Relaxed structures from a DFT study of the aqueous equilibrium [Co(NH3)3(H2O)3]³⁺ ⇌ [Co(NH3)3(OH)(H2O)2]²⁺ + H⁺

They can include metastable forms and fragments. Learned potentials proposed many of the starting structures.

A dissolved species (1 Co, 15 H, 3 N and 3 O atoms, charge +3, singlet), relaxed in B3LYP-D4 in a continuum of water:
22
pbc="F F F"
Co 0.028 -0.054 -0.109
N -1.09 1.449 0.339
H -2.08 1.182 0.377
H -0.858 1.877 1.242
H -1.001 2.18 -0.376
N 1.588 0.888 0.513
H 1.856 1.648 -0.121
H 2.377 0.234 0.56
H 1.475 1.302 1.445
N -0.216 -0.819 1.641
H 0.542 -1.477 1.855
H -0.235 -0.123 2.395
H -1.097 -1.342 1.689
O 0.315 0.595 -1.948
O 1.206 -1.559 -0.599
O -1.532 -1.007 -0.854
H 0.59 1.517 -2.094
H 0.866 -2.458 -0.444
H -2.351 -1.049 -0.329
H 1.445 -1.523 -1.543
H -0.474 0.461 -2.504
H -1.351 -1.923 -1.134

A dissolved species (1 Co, 15 H, 3 N and 3 O atoms, charge +3, singlet), relaxed in B3LYP-D4 in a continuum of water:
22
pbc="F F F"
Co 0.113 0.016 0.044
N -1.303 -1.158 0.611
H -1.097 -2.13 0.354
H -2.216 -0.923 0.204
H -1.409 -1.127 1.631
N -0.591 0.066 -1.749
H -0.432 -0.824 -2.235
H -1.599 0.256 -1.789
H -0.122 0.796 -2.295
N -0.945 1.545 0.544
H -0.558 2.417 0.167
H -0.952 1.63 1.566
H -1.921 1.491 0.232
O 0.84 0.006 1.879
O 1.633 1.182 -0.422
O 1.296 -1.48 -0.464
H 1.032 -0.865 2.272
H 1.67 0.513 1.936
H 1.473 1.987 -0.948
H 2.329 0.691 -0.895
H 1.851 -1.828 0.257
H 0.91 -2.261 -0.9

A dissolved species (1 Co, 15 H, 3 N and 3 O atoms, charge +3, singlet), relaxed in B3LYP-D4 in a continuum of water:
22
pbc="F F F"
Co 0.023 0.039 -0.052
N -0.516 0.791 1.635
H -1.357 1.37 1.528
H -0.722 0.089 2.354
H 0.231 1.393 1.996
N -1.507 -1.129 -0.048
H -1.718 -1.526 0.875
H -1.375 -1.918 -0.691
H -2.336 -0.611 -0.358
N 1.076 -1.298 0.848
H 0.57 -1.796 1.588
H 1.91 -0.884 1.279
H 1.395 -1.996 0.167
O 0.619 -0.715 -1.778
O -1.067 1.388 -0.993
O 1.582 1.251 -0.048
H -0.071 -0.91 -2.437
H 1.266 -0.151 -2.239
H -0.929 2.317 -0.731
H -0.951 1.371 -1.96
H 2.421 0.865 -0.359
H 1.456 2.06 -0.575

A dissolved species (1 Co, 15 H, 3 N and 3 O atoms, charge +3, singlet), relaxed in B3LYP-D4 in a continuum of water:
22
pbc="F F F"
Co 0.128 -0.075 0.015
N -0.464 1.35 1.167
H -0.574 1.03 2.136
H 0.225 2.109 1.177
H -1.362 1.758 0.883
N -1.625 -0.874 0.061
H -1.726 -1.598 -0.659
H -1.785 -1.326 0.968
H -2.386 -0.2 -0.081
N -0.348 0.954 -1.544
H -0.362 0.353 -2.375
H 0.333 1.7 -1.722
H -1.27 1.398 -1.475
O 1.974 0.621 -0.034
O 0.734 -1.133 1.564
O 0.824 -1.562 -1.077
H 1.704 -1.354 -1.439
H 2.126 1.568 -0.201
H 0.924 -2.055 1.312
H 0.298 -1.895 -1.826
H 0.176 -1.182 2.36
H 2.454 0.415 0.788

A dissolved species (1 Co, 15 H, 3 N and 3 O atoms, charge +3, singlet), relaxed in B3LYP-D4 in a continuum of water:
22
pbc="F F F"
Co 0.021 -0.065 -0.013
N 0.983 1.54 -0.463
H 0.46 2.402 -0.272
H 1.218 1.535 -1.461
H 1.863 1.601 0.063
N -0.472 0.678 1.694
H -0.759 1.662 1.647
H 0.326 0.62 2.335
H -1.249 0.159 2.117
N -1.58 0.643 -0.814
H -1.508 0.643 -1.838
H -1.795 1.603 -0.525
H -2.381 0.056 -0.558
O 1.643 -0.806 0.837
O 0.552 -0.814 -1.76
O -0.974 -1.714 0.42
H -0.11 -1.368 -2.213
H 2.472 -0.745 0.329
H -0.806 -2.449 -0.197
H 1.36 -1.356 -1.72
H 1.558 -1.744 1.083
H -0.821 -2.082 1.309

A dissolved species (1 Co, 15 H, 3 N and 3 O atoms, charge +3, singlet), relaxed in B3LYP-D4 in a continuum of water:
22
pbc="F F F"
Co 0.067 -0.014 0.011
N -1.349 -1.14 0.668
H -1.162 -2.115 0.409
H -2.274 -0.894 0.298
H -1.412 -1.097 1.692
N -0.699 -0.041 -1.755
H -0.614 -0.972 -2.178
H -1.692 0.214 -1.782
H -0.193 0.619 -2.355
N -0.946 1.562 0.46
H -0.62 2.381 -0.065
H -0.832 1.768 1.459
H -1.951 1.472 0.276
O 0.867 0.044 1.813
O 1.536 1.108 -0.685
O 1.098 -1.636 -0.43
H 0.971 -0.807 2.275
H 1.748 0.46 1.826
H 1.718 1.941 -0.215
H 2.391 0.643 -0.73
H 1.731 -1.894 0.264
H 1.615 -1.601 -1.255

A dissolved species (1 Co, 15 H, 3 N and 3 O atoms, charge +3, quintet), relaxed in B3LYP-D4 in a continuum of water:
22
pbc="F F F"
Co -0.07 -0.02 0.108
N 0.561 0.031 -1.899
H 0.972 0.942 -2.129
H 1.265 -0.685 -2.102
H -0.222 -0.127 -2.542
N -1.703 1.118 -0.543
H -2.339 0.557 -1.118
H -2.226 1.457 0.27
H -1.408 1.932 -1.09
N 1.715 -0.999 0.585
H 1.764 -1.114 1.603
H 1.762 -1.93 0.159
H 2.538 -0.466 0.289
O 0.864 1.744 0.583
O -1.021 -1.775 -0.194
O -0.767 -0.06 2.019
H -0.769 -2.378 -0.915
H 1.617 2.042 0.043
H -1.547 -0.594 2.253
H -0.806 0.758 2.545
H -1.291 -2.324 0.563
H 1.112 1.89 1.513

A dissolved species (1 Co, 15 H, 3 N and 3 O atoms, charge +3, quintet), relaxed in B3LYP-D4 in a continuum of water:
22
pbc="F F F"
Co -0.113 -0.028 0.118
N 0.218 1.884 -0.624
H 0.901 2.389 -0.05
H -0.668 2.399 -0.591
H 0.553 1.889 -1.593
N -0.918 -0.631 -1.704
H -1.576 0.059 -2.08
H -1.424 -1.516 -1.594
H -0.189 -0.782 -2.41
N 1.865 -0.414 -0.415
H 2.106 -1.378 -0.163
H 2.51 0.213 0.076
H 2.022 -0.304 -1.423
O -2.021 0.458 0.709
O -0.311 -1.952 0.813
O 0.441 0.483 2.024
H -2.154 0.662 1.651
H -2.777 -0.089 0.432
H -0.109 -2.133 1.748
H 0.042 -2.697 0.296
H 1.221 0.086 2.448
H 0.379 1.403 2.333

A dissolved species (1 Co, 15 H, 3 N and 3 O atoms, charge +3, quintet), relaxed in B3LYP-D4 in a continuum of water:
22
pbc="F F F"
Co 0.061 -0.041 0.112
N 0.646 -0.689 -1.781
H 0.474 0.025 -2.497
H 1.649 -0.902 -1.799
H 0.143 -1.538 -2.06
N -0.212 1.938 -0.468
H -0.947 2.392 0.085
H 0.664 2.448 -0.312
H -0.46 2.029 -1.458
N -1.935 -0.339 -0.388
H -2.141 -1.341 -0.312
H -2.163 -0.04 -1.342
H -2.554 0.163 0.258
O -0.365 0.4 2.065
O 1.998 0.406 0.635
O 0.236 -1.997 0.741
H 0.217 -2.141 1.704
H -1.199 0.118 2.477
H 2.326 0.077 1.491
H 0.953 -2.558 0.394
H -0.124 1.259 2.452
H 2.732 0.329 0.001

A dissolved species (1 Co, 15 H, 3 N and 3 O atoms, charge +3, quintet), relaxed in B3LYP-D4 in a continuum of water:
22
pbc="F F F"
Co 0.093 -0.002 0.096
N -1.152 -1.6 0.617
H -0.916 -2.448 0.092
H -1.03 -1.802 1.615
H -2.142 -1.387 0.458
N 1.105 1.71 -0.554
H 1.568 2.153 0.247
H 1.823 1.476 -1.247
H 0.469 2.398 -0.969
N -0.846 0.011 -1.789
H -1.198 -0.916 -2.047
H -1.641 0.658 -1.797
H -0.202 0.303 -2.531
O 1.071 0.006 1.881
O 1.525 -1.251 -0.585
O -1.288 1.256 0.945
H -2.17 1.33 0.541
H 0.903 0.708 2.534
H 2.044 -1.785 0.042
H 1.391 -1.791 -1.384
H 2.018 -0.214 1.929
H -1.426 1.187 1.906

A dissolved species (1 Co, 15 H, 3 N and 3 O atoms, charge +3, quintet), relaxed in B3LYP-D4 in a continuum of water:
22
pbc="F F F"
Co -0.129 0.024 -0.103
N 1.948 0.203 -0.001
H 2.356 -0.046 -0.908
H 2.354 -0.418 0.707
H 2.23 1.163 0.22
N -0.166 -1.958 0.529
H -0.425 -2.574 -0.249
H 0.75 -2.268 0.869
H -0.844 -2.109 1.283
N -0.135 0.674 1.87
H 0.152 1.656 1.931
H 0.479 0.124 2.48
H -1.093 0.599 2.229
O -2.184 -0.026 -0.145
O -0.303 1.919 -0.862
O -0.007 -0.62 -2.05
H 0.414 2.321 -1.382
H -2.638 0.746 -0.527
H 0.676 -1.262 -2.312
H -0.715 2.629 -0.339
H -0.071 0.038 -2.763
H -2.648 -0.815 -0.475

A dissolved species (1 Co, 15 H, 3 N and 3 O atoms, charge +3, quintet), relaxed in B3LYP-D4 in a continuum of water:
22
pbc="F F F"
Co -0.065 0.07 -0.039
N 1.918 0.352 -0.571
H 2.185 1.331 -0.424
H 2.027 0.138 -1.568
H 2.571 -0.239 -0.045
N 0.225 -1.99 -0.075
H -0.666 -2.483 0.049
H 0.85 -2.293 0.68
H 0.634 -2.3 -0.962
N 0.512 0.321 1.942
H 1.13 -0.43 2.267
H 0.997 1.214 2.083
H -0.324 0.319 2.537
O -0.663 -0.079 -2.006
O -0.429 2.085 -0.146
O -2.016 -0.131 0.606
H -1.247 -0.812 -2.272
H -1.162 2.462 0.372
H -2.721 0.169 0.007
H -0.424 2.538 -1.007
H -1.013 0.722 -2.434
H -2.321 -0.964 1.007

A dissolved species with 12 outer waters (1 Co, 39 H, 3 N and 15 O atoms, charge +3, singlet), relaxed in B3LYP-D4 in a continuum of water:
58
pbc="F F F"
Co -0.123 0.222 0.271
N -0.537 0.76 2.088
H -1.359 1.372 2.132
H -0.698 -0.056 2.696
H 0.246 1.29 2.481
N -1.307 -1.298 0.451
H -1.258 -1.703 1.398
H -1.097 -2.04 -0.223
H -2.272 -1.004 0.288
N 1.358 -0.852 0.901
H 1.386 -0.973 1.917
H 2.246 -0.424 0.626
H 1.329 -1.794 0.479
O 0.364 -0.347 -1.539
O -1.628 1.254 -0.477
O 1.061 1.773 0.074
H -0.379 -0.698 -2.106
H 0.806 0.373 -2.054
H -2.012 1.911 0.172
H -1.348 1.809 -1.26
H 1.793 1.849 0.759
H 0.59 2.648 0.078
O -0.889 2.892 -2.454
H -0.027 2.559 -2.795
H -1.458 3.041 -3.224
O -3.683 -0.031 -1.931
H -3.092 0.459 -1.32
H -4.294 -0.519 -1.357
O -0.82 -1.943 3.284
H -0.203 -2.7 3.107
H -1.517 -2.301 3.852
O -2.354 3.083 1.304
H -1.687 3.707 0.936
H -3.214 3.518 1.202
O -1.618 -1.438 -2.946
H -2.453 -0.986 -2.649
H -1.598 -1.37 -3.912
O 4.702 -0.093 0.972
H 4.627 -0.289 0.025
H 4.576 -0.951 1.409
O 1.578 1.756 -2.748
H 1.972 2.064 -1.913
H 2.294 1.732 -3.402
O 1.191 -3.6 -0.105
H 1.929 -4.058 -0.533
H 0.412 -3.719 -0.705
O 0.844 -3.991 2.598
H 0.992 -3.899 1.625
H 1.727 -3.943 2.994
O -0.986 -3.818 -1.726
H -1.281 -3.014 -2.216
H -1.793 -4.218 -1.369
O 3.042 1.94 1.796
H 3.653 1.202 1.552
H 2.774 1.76 2.71
O -0.251 4.144 -0.093
H -0.517 3.983 -1.026
H 0.263 4.966 -0.092

A dissolved species with 12 outer waters (1 Co, 39 H, 3 N and 15 O atoms, charge +3, singlet), relaxed in B3LYP-D4 in a continuum of water:
58
pbc="F F F"
Co -0.634 0.445 0.371
N -1.483 2.131 0.789
H -2.447 2.109 0.446
H -1.503 2.33 1.799
H -0.995 2.905 0.321
N 0.99 1.074 1.23
H 1.46 1.773 0.648
H 1.655 0.305 1.373
H 0.819 1.506 2.142
N -1.208 -0.307 2.063
H -0.558 -1.032 2.401
H -1.264 0.418 2.792
H -2.133 -0.74 1.991
O 0.022 1.174 -1.325
O 0.235 -1.256 -0.123
O -2.296 -0.129 -0.505
H 0.119 2.184 -1.331
H -0.208 -2.095 0.208
H -2.161 -0.256 -1.474
H 0.378 -1.388 -1.097
H -0.518 0.889 -2.105
H -2.674 -0.989 -0.149
O -0.053 5.521 -3.008
H -0.435 5.125 -3.808
H -0.696 6.198 -2.742
O 2.614 -1.541 1.288
H 1.926 -1.596 0.592
H 3.377 -2.036 0.952
O 0.82 -1.675 -2.746
H 1.648 -1.163 -2.799
H 1.051 -2.582 -3.004
O -1.272 2.138 3.745
H -0.462 2.472 4.161
H -1.983 2.363 4.365
O 0.678 -2.468 3.036
H 1.511 -2.225 2.571
H 0.939 -2.815 3.902
O 2.696 0.45 -1.718
H 2.93 -0.121 -0.97
H 1.74 0.641 -1.589
O 0.449 3.691 -1.008
H 0.271 4.34 -1.73
H 1.431 3.618 -0.927
O -3.218 -2.317 0.637
H -3.856 -2.86 0.151
H -2.41 -2.876 0.755
O 0.051 -5.809 -0.158
H -0.553 -6.136 -0.844
H 0.912 -5.747 -0.601
O -1.439 -0.187 -3.086
H -1.806 0.03 -3.957
H -0.706 -0.829 -3.223
O -0.782 -3.443 0.942
H -0.47 -4.294 0.551
H -0.302 -3.317 1.794
O 3.136 3.112 -0.865
H 3.559 3.121 0.006
H 3.109 2.164 -1.131

A dissolved species (1 Co, 14 H, 3 N and 3 O atoms, charge +2, singlet), relaxed in B3LYP-D4 in a continuum of water:
21
pbc="F F F"
Co -0.194 -0.035 -0.033
N 1.673 -0.394 -0.573
H 1.879 -1.398 -0.556
H 1.854 -0.068 -1.527
H 2.367 0.06 0.029
N 0.172 1.854 0.082
H -0.583 2.346 0.57
H 0.231 2.25 -0.861
H 1.047 2.079 0.565
N 0.26 -0.283 1.824
H 0.413 -1.279 2.01
H -0.501 0.027 2.436
H 1.108 0.216 2.113
O -2.016 0.197 0.339
O -0.616 -1.973 -0.135
O -0.694 0.224 -1.938
H -2.176 0.784 1.092
H -0.477 -2.388 -1.005
H -1.574 -2.029 0.035
H -1.661 0.341 -1.944
H -0.514 -0.533 -2.524

A dissolved species (1 Co, 14 H, 3 N and 3 O atoms, charge +2, singlet), relaxed in B3LYP-D4 in a continuum of water:
21
pbc="F F F"
Co 0.187 -0.127 0
N 0.253 1.009 1.555
H -0.608 1.542 1.716
H 0.438 0.459 2.399
H 1.017 1.685 1.459
N -0.517 1.374 -1.081
H 0.201 2.092 -1.217
H -0.811 1.066 -2.013
H -1.325 1.838 -0.655
N -1.588 -0.75 0.44
H -2.301 -0.424 -0.22
H -1.898 -0.471 1.376
H -1.597 -1.775 0.416
O 0.241 -1.286 -1.609
O 2.038 0.452 -0.433
O 0.981 -1.559 0.912
H 0.453 -2.185 -1.299
H -0.571 -1.367 -2.139
H 2.627 -0.173 0.029
H 2.254 0.361 -1.377
H 0.525 -1.76 1.743

A dissolved species (1 Co, 14 H, 3 N and 3 O atoms, charge +2, singlet), relaxed in B3LYP-D4 in a continuum of water:
21
pbc="F F F"
Co 0.135 -0.021 0.031
N 0.226 0.07 -1.93
H 0.797 -0.709 -2.27
H -0.685 0.015 -2.396
H 0.672 0.936 -2.247
N -1.143 -1.459 -0.105
H -1.951 -1.2 -0.68
H -1.508 -1.763 0.802
H -0.698 -2.273 -0.54
N 0.064 -0.086 1.989
H 0.155 -1.03 2.377
H -0.817 0.301 2.339
H 0.823 0.477 2.383
O 1.568 -1.199 -0.031
O -1.361 1.31 0.079
O 1.453 1.459 0.216
H 1.583 -1.753 0.763
H -1.081 2.22 0.276
H -1.911 1.374 -0.72
H 2.339 1.102 0.028
H 1.34 2.231 -0.365

A dissolved species (1 Co, 14 H, 3 N and 3 O atoms, charge +2, singlet), relaxed in B3LYP-D4 in a continuum of water:
21
pbc="F F F"
Co 0.169 0.023 0.095
N -0.778 1.496 0.894
H -0.1 2.235 1.102
H -1.516 1.898 0.308
H -1.208 1.208 1.778
N -1.537 -0.899 -0.299
H -1.415 -1.635 -1.001
H -1.923 -1.345 0.539
H -2.262 -0.269 -0.657
N 0.144 0.894 -1.625
H 0.507 0.261 -2.344
H 0.74 1.727 -1.616
H -0.791 1.191 -1.923
O 1.787 0.849 0.577
O 0.251 -0.836 1.882
O 1.169 -1.49 -0.719
H 2.118 -1.405 -0.519
H 2.39 0.9 -0.179
H 0.198 -1.807 1.873
H 0.917 -2.37 -0.388
H 1.14 -0.626 2.222

A dissolved species (1 Co, 14 H, 3 N and 3 O atoms, charge +2, singlet), relaxed in B3LYP-D4 in a continuum of water:
21
pbc="F F F"
Co -0.163 0.107 -0.02
N 1.719 -0.359 -0.413
H 2.373 0.166 0.177
H 1.961 -0.148 -1.386
H 1.926 -1.352 -0.268
N -0.777 -1.497 -0.891
H -0.681 -1.407 -1.907
H -1.772 -1.618 -0.681
H -0.287 -2.352 -0.61
N -0.082 -0.811 1.674
H 0.496 -1.657 1.657
H 0.308 -0.189 2.389
H -1.018 -1.088 1.985
O 0.426 1.776 0.881
O -1.954 0.609 0.245
O -0.316 1.057 -1.756
H -2.118 0.825 1.175
H 1.104 2.289 0.407
H 0.358 1.741 -1.912
H -0.337 2.375 0.969
H -1.166 1.532 -1.714

A dissolved species (1 Co, 14 H, 3 N and 3 O atoms, charge +2, singlet), relaxed in B3LYP-D4 in a continuum of water:
21
pbc="F F F"
Co -0.108 -0.089 -0.02
N 1.163 -1.327 0.824
H 0.674 -1.847 1.558
H 1.972 -0.869 1.255
H 1.529 -2.012 0.157
N -0.003 1.064 1.523
H 0.006 0.517 2.389
H -0.796 1.708 1.591
H 0.848 1.636 1.508
N -1.363 1.135 -0.898
H -2.198 1.342 -0.342
H -1.682 0.724 -1.779
H -0.919 2.031 -1.122
O -0.255 -1.257 -1.624
O -1.477 -1.084 0.739
O 1.38 0.926 -0.898
H -2.243 -0.52 0.924
H -0.825 -2.012 -1.397
H 2.275 0.782 -0.546
H 1.453 0.783 -1.858
H 0.568 -1.632 -1.982

A dissolved species (1 Co, 14 H, 3 N and 3 O atoms, charge +2, singlet), relaxed in B3LYP-D4 in a continuum of water:
21
pbc="F F F"
Co 0.063 0.101 0.107
N 0.686 0.195 -1.754
H 0.33 1.018 -2.251
H 1.709 0.249 -1.789
H 0.412 -0.625 -2.305
N -1.77 0.342 -0.443
H -2.353 -0.452 -0.158
H -2.155 1.185 -0.006
H -1.885 0.451 -1.455
N -0.531 0.002 1.972
H 0.267 -0.201 2.58
H -1.233 -0.727 2.133
H -0.926 0.897 2.273
O 0.307 1.925 0.353
O -0.159 -1.888 0.01
O 1.925 -0.149 0.765
H 0.619 -2.391 0.305
H 2.49 -0.774 0.276
H 0.234 2.396 -0.49
H 2.375 0.714 0.727
H -0.404 -2.269 -0.851

A dissolved species (1 Co, 14 H, 3 N and 3 O atoms, charge +2, quintet), relaxed in B3LYP-D4 in a continuum of water:
21
pbc="F F F"
Co -0.185 0.01 -0.325
N 1.8 -0.442 -0.87
H 1.83 -1.239 -1.513
H 2.369 -0.69 -0.055
H 2.264 0.342 -1.336
N 0.263 2.089 -0.313
H 0.374 2.444 -1.266
H -0.494 2.622 0.124
H 1.124 2.315 0.193
N -0.45 -2.03 0.184
H -0.609 -2.576 -0.668
H 0.36 -2.443 0.656
H -1.261 -2.174 0.791
O -2.101 0.494 0.561
O -0.906 -0.03 -1.969
O 0.425 0.225 1.769
H -1.624 0.587 -2.199
H 0.36 -0.555 2.345
H -2.05 0.631 1.522
H 1.307 0.596 1.938
H -2.794 -0.176 0.431

A dissolved species (1 Co, 12 H, 3 N and 2 O atoms, charge +2, quintet), relaxed in B3LYP-D4 in a continuum of water:
18
pbc="F F F"
Co -0.096 -0.337 -0.025
N -1.343 0.959 -1.034
H -1.243 0.852 -2.048
H -1.105 1.933 -0.812
H -2.333 0.831 -0.805
N 0.965 0.104 1.687
H 0.51 -0.228 2.543
H 1.901 -0.312 1.655
H 1.091 1.118 1.785
N 1.51 0.441 -1.147
H 1.347 0.354 -2.154
H 1.654 1.436 -0.948
H 2.389 -0.04 -0.934
O 0.005 -2.006 -0.622
O -1.745 -0.648 1.269
H 0.675 -2.268 -1.278
H -2.576 -0.934 0.852
H -1.606 -1.254 2.016

A dissolved species (1 Co, 14 H, 3 N and 3 O atoms, charge +2, quintet), relaxed in B3LYP-D4 in a continuum of water:
21
pbc="F F F"
Co -0.242 0.06 -0.303
N 1.732 -0.388 -0.91
H 1.786 -1.29 -1.392
H 2.363 -0.436 -0.105
H 2.104 0.32 -1.549
N 0.193 2.133 -0.257
H 1.177 2.348 -0.071
H -0.038 2.548 -1.163
H -0.363 2.624 0.449
N -0.574 -1.958 0.272
H -0.967 -2.48 -0.516
H 0.28 -2.444 0.559
H -1.241 -2.035 1.045
O -2.146 0.599 0.577
O -0.963 -0.029 -1.945
O 0.49 0.206 1.76
H -0.581 -0.601 -2.633
H 1.277 0.753 1.92
H -2.091 0.752 1.536
H 0.644 -0.611 2.262
H -2.842 -0.07 0.465

A dissolved species (1 Co, 14 H, 3 N and 3 O atoms, charge +2, quintet), relaxed in B3LYP-D4 in a continuum of water:
21
pbc="F F F"
Co -0.267 -0.052 -0.317
N 0.481 0.025 1.68
H -0.291 0.052 2.351
H 1.063 0.85 1.856
H 1.048 -0.796 1.909
N -0.311 2.054 -0.345
H -0.764 2.453 0.483
H 0.624 2.465 -0.406
H -0.838 2.377 -1.161
N 1.791 -0.107 -0.876
H 2.377 0.51 -0.307
H 1.91 0.177 -1.851
H 2.171 -1.054 -0.786
O -2.241 -0.031 0.491
O -0.346 -2.191 0.153
O -0.821 -0.369 -2.004
H -2.511 0.717 1.049
H -2.462 -0.829 1.001
H 0.519 -2.622 0.258
H -0.789 -2.683 -0.558
H -0.343 -0.946 -2.622

A dissolved species with 12 outer waters (1 Co, 38 H, 3 N and 15 O atoms, charge +2, singlet), relaxed in B3LYP-D4 in a continuum of water:
57
pbc="F F F"
Co 0.381 -0.184 0.353
N 2.137 -0.026 -0.525
H 2.476 -0.932 -0.858
H 2.089 0.598 -1.339
H 2.844 0.349 0.12
N 0.473 1.674 0.9
H 0.114 1.817 1.856
H -0.091 2.248 0.269
H 1.424 2.051 0.882
N 1.258 -0.737 1.987
H 1.43 -1.744 1.945
H 0.677 -0.557 2.808
H 2.163 -0.262 2.122
O -1.327 -0.376 1.206
O 0.34 -2.088 -0.186
O -0.558 0.386 -1.291
H -1.901 0.351 0.904
H 0.53 -2.233 -1.15
H -0.573 -2.455 -0.056
H -1.066 -0.342 -1.736
H 0.039 0.806 -1.987
O 1.857 -0.672 -4.513
H 1.47 -0.722 -5.4
H 1.388 -1.363 -3.987
O 0.554 -2.461 -2.867
H 0.655 -3.392 -3.12
H -0.414 -2.272 -2.918
O 3.659 0.989 1.87
H 4.524 0.729 2.218
H 3.285 1.622 2.534
O 1.135 1.453 -2.96
H 0.851 2.253 -3.46
H 1.393 0.769 -3.626
O -3.604 -4.387 1.706
H -3.036 -4.755 2.402
H -4.36 -4.012 2.185
O -1.987 -1.629 -2.406
H -2.776 -1.433 -2.933
H -2.296 -2.059 -1.569
O 0.343 3.705 -4.352
H 0.804 4.508 -4.062
H -0.598 3.912 -4.242
O 2.492 2.632 3.712
H 2.539 3.571 3.476
H 1.527 2.43 3.764
O -2.293 -2.54 0.107
H -2.097 -1.706 0.631
H -2.757 -3.176 0.697
O -1.373 -0.367 3.819
H -2.278 -0.427 4.158
H -1.446 -0.399 2.812
O -0.203 2.07 3.772
H -0.672 1.205 3.906
H -0.804 2.755 4.1
O -2.737 1.838 -0.239
H -3.569 1.543 -0.639
H -2.037 1.444 -0.8
